Relaxed surfaces of SrZn2 (Imma)

Miller indices refer to the conventional cell with roughly a = 4.8 Å, b = 7.8 Å, c = 7.9 Å. A slab's termination, or an adsorbate's site, needn't be the most stable one. Unless it was free, the lattice is the bulk crystal's, which may come from another functional.

A (011) slab (4 Sr and 8 Zn atoms), relaxed in RPBE with the first 6 atoms held:
12
Lattice="4.839 0 0 2.4195 5.6305 0 0 0 24.3864" pbc="T T F"
Zn 4.839 1.233 9.957
Zn 2.419 2.193 10.908
Sr 4.839 4.452 11.056
Sr 4.839 1.12 13.33
Zn 2.419 3.379 13.478
Zn 4.839 4.339 14.429
Sr 2.419 1.058 7.679
Zn 4.839 3.287 8.106
Zn 2.419 4.341 8.697
Zn 2.419 1.231 15.689
Zn 4.839 2.285 16.28
Sr 2.419 4.514 16.707

A (011) slab (4 Sr and 8 Zn atoms), relaxed in RPBE with the first 6 atoms held:
12
Lattice="4.839 0 0 2.4195 5.6305 0 0 0 24.3864" pbc="T T F"
Sr 2.419 1.058 6.429
Zn 4.839 3.287 6.856
Zn 2.419 4.341 7.447
Zn 4.839 1.233 8.707
Zn 2.419 2.193 9.658
Sr 4.839 4.452 9.806
Sr 4.839 1.152 12.023
Zn 2.419 3.454 12.3
Zn 4.839 4.476 13.227
Zn 2.419 1.365 14.408
Zn 4.839 2.417 14.987
Sr 2.419 4.651 15.484

A (011) slab with C added as an adsorbate (1 C, 8 Sr and 16 Zn atoms), relaxed in RPBE with the first 12 atoms held:
25
Lattice="2.4195 5.6305 0 -7.2584 5.6305 0 0 0 24.3864" pbc="T T F"
Sr -4.839 6.689 6.429
Sr 0 6.689 6.429
Zn 0 3.287 6.856
Zn -2.419 8.918 6.856
Zn -2.419 4.341 7.447
Zn -4.839 9.971 7.447
Zn 0 1.233 8.707
Zn -2.419 6.863 8.707
Zn -2.419 2.193 9.658
Zn -4.839 7.824 9.658
Sr -4.839 4.452 9.806
Sr 0 4.452 9.806
Sr 0.057 1.197 12.107
Zn -4.847 9.174 12.117
Zn -2.392 3.471 12.238
Sr -2.478 6.828 12.169
Zn -4.829 4.437 13.124
Zn 0.018 4.469 13.215
Zn 0.021 7.009 14.471
Zn 0.04 2.294 15.132
C -4.751 4.66 15.142
Zn -4.744 6.706 15.056
Zn -2.323 8.195 15.212
Sr -4.883 10.132 15.572
Sr -2.224 4.691 15.655

A (011) slab with C added as an adsorbate (1 C, 8 Sr and 16 Zn atoms), relaxed in RPBE with the first 12 atoms held:
25
Lattice="2.4195 5.6305 0 -7.2584 5.6305 0 0 0 24.3864" pbc="T T F"
Sr -4.839 6.689 6.429
Sr 0 6.689 6.429
Zn 0 3.287 6.856
Zn -2.419 8.918 6.856
Zn -2.419 4.341 7.447
Zn -4.839 9.971 7.447
Zn 0 1.233 8.707
Zn -2.419 6.863 8.707
Zn -2.419 2.193 9.658
Zn -4.839 7.824 9.658
Sr -4.839 4.452 9.806
Sr 0 4.452 9.806
Sr 0.026 1.163 12.027
Zn -4.861 9.145 12.136
Sr -2.464 6.861 12.181
Zn -2.372 3.497 12.385
Zn -4.828 4.447 13.15
Zn 0.027 4.468 13.225
Zn 0.213 6.935 14.351
Zn -5.108 6.686 14.515
C -3.394 7.578 14.678
Zn -0.07 2.459 15.056
Zn -1.707 8.406 15.141
Sr -4.688 9.88 15.433
Sr -2.248 5.207 15.613

A (011) slab with C added as an adsorbate (1 C, 8 Sr and 16 Zn atoms), relaxed in RPBE with the first 12 atoms held:
25
Lattice="2.4195 5.6305 0 -7.2584 5.6305 0 0 0 24.3864" pbc="T T F"
Sr -4.839 6.689 6.429
Sr 0 6.689 6.429
Zn 0 3.287 6.856
Zn -2.419 8.918 6.856
Zn -2.419 4.341 7.447
Zn -4.839 9.971 7.447
Zn 0 1.233 8.707
Zn -2.419 6.863 8.707
Zn -2.419 2.193 9.658
Zn -4.839 7.824 9.658
Sr -4.839 4.452 9.806
Sr 0 4.452 9.806
Sr -2.42 6.762 12.032
Sr -0.068 1.131 12.051
Zn -2.398 3.471 12.28
Zn -4.912 9.038 12.257
Zn -4.756 4.432 13.246
Zn -0.001 4.434 13.235
C -3.625 8.498 13.787
Zn -4.817 6.879 14.369
Zn 0.109 6.83 14.562
Zn 0.053 2.273 15.059
Zn -2.192 7.853 15.061
Sr -2.284 4.516 15.545
Sr -4.763 10.165 15.508

A (011) slab (8 Sr and 16 Zn atoms), relaxed in RPBE with the first 12 atoms held:
24
Lattice="2.4195 5.6305 0 -7.2584 5.6305 0 0 0 24.3864" pbc="T T F"
Sr -4.839 6.689 6.429
Sr 0 6.689 6.429
Zn 0 3.287 6.856
Zn -2.419 8.918 6.856
Zn -2.419 4.341 7.447
Zn -4.839 9.971 7.447
Zn 0 1.233 8.707
Zn -2.419 6.863 8.707
Zn -2.419 2.193 9.658
Zn -4.839 7.824 9.658
Sr -4.839 4.452 9.806
Sr 0 4.452 9.806
Sr -0.004 1.15 12.019
Sr -2.422 6.781 12.018
Zn -2.416 3.458 12.296
Zn -4.835 9.087 12.295
Zn -4.824 4.477 13.223
Zn 0.014 4.477 13.224
Zn -4.84 6.987 14.405
Zn -0.001 6.985 14.408
Zn 0.01 2.413 14.966
Zn -2.409 8.043 14.966
Sr -2.41 4.641 15.474
Sr -4.826 10.272 15.472

A (010) slab (4 Sr and 8 Zn atoms), relaxed in RPBE with the first 6 atoms held:
12
Lattice="4.839 0 0 0 8.004 0 0 0 21.8375" pbc="T T F"
Zn 2.419 1.325 9.184
Zn 0 2.677 9.184
Zn 0 5.327 10.177
Zn 2.419 6.679 10.177
Sr 0 0.385 11.661
Sr 2.419 3.617 11.661
Sr 2.419 4.235 7.671
Sr 0 7.771 7.671
Zn 0 5.412 13.218
Zn 2.419 6.594 13.218
Zn 2.419 1.232 13.91
Zn 0 2.77 13.91

A (010) slab (4 Sr and 8 Zn atoms), relaxed in RPBE with the first 6 atoms held:
12
Lattice="4.839 0 0 0 8.004 0 0 0 21.8375" pbc="T T F"
Sr 2.419 4.235 6.421
Sr 0 7.771 6.421
Zn 2.419 1.325 7.934
Zn 0 2.677 7.934
Zn 0 5.327 8.927
Zn 2.419 6.679 8.927
Sr 0 0.245 10.539
Sr 2.419 3.757 10.539
Zn 0 5.4 12.296
Zn 2.419 6.606 12.296
Zn 2.419 1.277 12.729
Zn 0 2.725 12.729

A (010) slab (4 Sr and 8 Zn atoms), relaxed in RPBE with the first 6 atoms held:
12
Lattice="4.839 0 0 0 8.004 0 0 0 21.8375" pbc="T T F"
Zn 2.419 1.232 6.677
Zn 0 2.77 6.677
Zn 0 5.412 7.369
Zn 2.419 6.594 7.369
Sr 0 0.385 8.927
Sr 2.419 3.617 8.927
Zn 0 5.342 10.808
Zn 2.419 6.664 10.808
Zn 2.419 1.301 11.223
Zn 0 2.701 11.223
Sr 2.419 4.099 12.989
Sr 0 7.907 12.989

A (010) slab with C added as an adsorbate (1 C, 8 Sr and 16 Zn atoms), relaxed in RPBE with the first 12 atoms held:
25
Lattice="4.839 8.004 0 -4.839 8.004 0 0 0 21.8375" pbc="T T F"
Sr -2.419 4.235 6.421
Sr 2.419 4.235 6.421
Sr 0 7.771 6.421
Sr 0 15.775 6.421
Zn 0 2.677 7.934
Zn -2.419 9.329 7.934
Zn 2.419 9.329 7.934
Zn 0 10.681 7.934
Zn 0 5.327 8.927
Zn -2.419 6.679 8.927
Zn 2.419 6.679 8.927
Zn 0 13.331 8.927
Sr 0 0.483 10.526
Sr 0 8.289 10.512
Sr -2.427 11.584 10.471
Sr 2.427 11.584 10.471
C 0 3.256 11.494
Zn 0 5.218 11.886
Zn -2.377 6.567 11.892
Zn 2.377 6.567 11.892
Zn 0 13.375 11.868
Zn 0 10.724 12.697
Zn -2.338 9.118 12.893
Zn 2.338 9.118 12.893
Zn 0 2.176 13.14

A (010) slab with C added as an adsorbate (1 C, 8 Sr and 16 Zn atoms), relaxed in RPBE with the first 12 atoms held:
25
Lattice="4.839 8.004 0 -4.839 8.004 0 0 0 21.8375" pbc="T T F"
Zn 0 2.77 6.677
Zn -2.419 9.236 6.677
Zn 2.419 9.236 6.677
Zn 0 10.774 6.677
Zn 0 5.412 7.369
Zn -2.419 6.594 7.369
Zn 2.419 6.594 7.369
Zn 0 13.416 7.369
Sr 0 0.385 8.927
Sr 0 8.389 8.927
Sr -2.419 11.621 8.927
Sr 2.419 11.621 8.927
Zn 0 5.402 10.733
Zn -2.465 6.59 11.009
Zn 2.467 6.588 11.009
Zn 0.001 13.328 10.997
Zn -0.001 2.745 11.125
Zn -2.366 9.238 11.21
Zn 2.365 9.238 11.206
Zn 0 10.726 11.316
C 0.002 2.599 13.085
Sr 0.002 7.865 13.084
Sr -0.001 0.065 13.209
Sr -2.187 3.915 13.237
Sr 2.189 3.917 13.24

A (010) slab with C added as an adsorbate (1 C, 8 Sr and 16 Zn atoms), relaxed in RPBE with the first 12 atoms held:
25
Lattice="4.839 8.004 0 -4.839 8.004 0 0 0 21.8375" pbc="T T F"
Sr -2.419 4.235 6.421
Sr 2.419 4.235 6.421
Sr 0 7.771 6.421
Sr 0 15.775 6.421
Zn 0 2.677 7.934
Zn -2.419 9.329 7.934
Zn 2.419 9.329 7.934
Zn 0 10.681 7.934
Zn 0 5.327 8.927
Zn -2.419 6.679 8.927
Zn 2.419 6.679 8.927
Zn 0 13.331 8.927
Sr 0.065 0.354 10.464
C 3.629 6.003 10.535
Sr -0.094 8.284 10.529
Sr -2.484 11.652 10.464
Sr 2.514 11.726 10.529
Zn 2.305 6.646 11.933
Zn 0.114 13.364 11.933
Zn 0.012 5.453 12.289
Zn -2.431 6.553 12.289
Zn -0.017 2.712 12.733
Zn 2.334 9.193 12.653
Zn -2.402 9.294 12.733
Zn 0.086 10.816 12.653

A (010) slab (8 Sr and 16 Zn atoms), relaxed in RPBE with the first 12 atoms held:
24
Lattice="4.839 8.004 0 -4.839 8.004 0 0 0 21.8375" pbc="T T F"
Sr -2.419 4.235 6.421
Sr 2.419 4.235 6.421
Sr 0 7.771 6.421
Sr 0 15.775 6.421
Zn 0 2.677 7.934
Zn -2.419 9.329 7.934
Zn 2.419 9.329 7.934
Zn 0 10.681 7.934
Zn 0 5.327 8.927
Zn -2.419 6.679 8.927
Zn 2.419 6.679 8.927
Zn 0 13.331 8.927
Sr 0.024 0.302 10.335
Sr -2.425 11.746 10.446
Sr -0.002 8.257 10.543
Sr 2.419 11.724 10.597
Zn 2.496 6.594 12.189
Zn 0.028 5.377 12.258
Zn -2.353 6.6 12.277
Zn 0.082 13.462 12.268
Zn 0.174 2.729 12.731
Zn -2.432 9.2 12.72
Zn -0.363 10.919 12.786
Zn 4.769 7.975 13.382

A (010) slab (8 Sr and 16 Zn atoms), relaxed in RPBE with the first 12 atoms held:
24
Lattice="4.839 8.004 0 -4.839 8.004 0 0 0 21.8375" pbc="T T F"
Sr -2.419 4.235 6.421
Sr 2.419 4.235 6.421
Sr 0 7.771 6.421
Sr 0 15.775 6.421
Zn 0 2.677 7.934
Zn -2.419 9.329 7.934
Zn 2.419 9.329 7.934
Zn 0 10.681 7.934
Zn 0 5.327 8.927
Zn -2.419 6.679 8.927
Zn 2.419 6.679 8.927
Zn 0 13.331 8.927
Sr 0 0.236 10.536
Sr 0 8.236 10.536
Sr -2.421 11.769 10.536
Sr 2.421 11.769 10.536
Zn 0 5.389 12.331
Zn -2.421 6.608 12.332
Zn 2.421 6.608 12.332
Zn 0 13.393 12.32
Zn 0 2.709 12.702
Zn -2.419 9.289 12.696
Zn 2.419 9.289 12.696
Zn 0 10.71 12.696
